Relaxed structures: CdTe/Hg0.625Cd0.375Te on CdTe(110)

Each layer is strained to the substrate's lattice, and an alloy is one quasirandom cell.

A superlattice of the two layers (Cd44Hg20Te64), relaxed in r2SCAN:
128
Lattice="9.232 0 0 0 13.056 0 0 0 36.953" pbc="T T T"
Cd 0 0 1.155
Cd 4.616 0.001 1.154
Te 2.308 4.903 1.16
Te 6.924 4.903 1.16
Cd 0 6.531 1.155
Cd 4.616 6.532 1.155
Te 2.308 11.425 1.152
Te 6.924 11.425 1.152
Te 0 1.634 3.462
Te 4.616 1.634 3.461
Cd 2.308 3.265 3.463
Cd 6.924 3.265 3.463
Te 0 8.163 3.463
Te 4.616 8.163 3.463
Cd 2.308 9.795 3.462
Cd 6.924 9.795 3.462
Cd 0 0.002 5.77
Cd 4.616 0.002 5.769
Te 2.308 4.898 5.771
Te 6.924 4.898 5.771
Cd 0 6.53 5.771
Cd 4.616 6.53 5.771
Te 2.308 11.426 5.77
Te 6.924 11.426 5.77
Te 0 1.633 8.078
Te 4.616 1.633 8.078
Cd 2.308 3.265 8.079
Cd 6.924 3.265 8.079
Te 0 8.162 8.078
Te 4.616 8.162 8.079
Cd 2.308 9.794 8.078
Cd 6.924 9.794 8.078
Cd 0 0.001 10.386
Cd 4.616 0.001 10.386
Te 2.308 4.898 10.386
Te 6.924 4.898 10.386
Cd 0 6.529 10.386
Cd 4.616 6.53 10.387
Te 2.308 11.426 10.386
Te 6.924 11.426 10.386
Te 0 1.634 12.694
Te 4.616 1.634 12.694
Cd 2.308 3.266 12.694
Cd 6.924 3.266 12.694
Te 0 8.162 12.693
Te 4.616 8.162 12.694
Cd 2.308 9.794 12.695
Cd 6.924 9.794 12.695
Cd 0 0.001 15.002
Cd 4.616 0.002 15.002
Te 2.308 4.899 15.001
Te 6.924 4.899 15.001
Cd 0 6.53 15.001
Cd 4.616 6.53 15.002
Te 2.308 11.426 15.002
Te 6.924 11.426 15.002
Te 0 1.637 17.305
Te 4.616 1.636 17.307
Cd 2.308 3.265 17.308
Cd 6.924 3.265 17.308
Te 0 8.166 17.304
Te 4.616 8.161 17.31
Cd 2.309 9.793 17.309
Cd 6.923 9.793 17.309
Hg 0 0 19.619
Te 2.313 4.896 19.615
Te 6.919 4.896 19.615
Hg 0 6.528 19.616
Cd 4.616 6.529 19.617
Te 2.307 11.418 19.62
Te 6.925 11.418 19.62
Hg 4.616 13.053 19.619
Te 0 1.629 21.93
Te 4.616 1.625 21.933
Hg 2.308 3.262 21.929
Hg 6.924 3.262 21.929
Te 4.616 8.147 21.931
Te 0 8.153 21.933
Hg 2.308 9.788 21.932
Hg 6.924 9.788 21.932
Hg 0 0 24.242
Te 2.308 4.902 24.239
Te 6.924 4.902 24.239
Cd 0 6.526 24.244
Cd 4.616 6.527 24.245
Te 2.312 11.421 24.246
Te 6.92 11.421 24.246
Cd 4.616 13.054 24.24
Te 4.616 1.627 26.549
Te 0 8.163 26.547
Te 0 1.633 26.554
Hg 2.309 3.265 26.551
Hg 6.923 3.265 26.551
Te 4.616 8.158 26.553
Cd 2.309 9.789 26.553
Cd 6.923 9.789 26.553
Te 2.311 4.897 28.864
Te 6.921 4.897 28.864
Hg 0 6.527 28.863
Cd 4.616 6.528 28.861
Te 2.307 11.416 28.862
Te 6.925 11.416 28.862
Hg 0 13.054 28.864
Hg 4.616 13.051 28.862
Te 0 1.629 31.174
Te 4.616 1.625 31.174
Hg 2.308 3.262 31.175
Hg 6.924 3.262 31.175
Te 4.616 8.146 31.176
Te 0 8.153 31.18
Hg 2.308 9.787 31.176
Hg 6.924 9.787 31.176
Hg 0 0 33.486
Cd 4.616 0 33.483
Te 2.308 4.902 33.487
Te 6.924 4.902 33.487
Cd 0 6.527 33.492
Cd 4.616 6.527 33.491
Te 2.313 11.422 33.489
Te 6.919 11.422 33.489
Te 0 1.631 35.8
Te 4.616 1.626 35.794
Hg 2.309 3.266 35.799
Hg 6.923 3.266 35.799
Te 0 8.162 35.797
Te 4.616 8.16 35.798
Cd 2.308 9.791 35.797
Cd 6.924 9.791 35.797
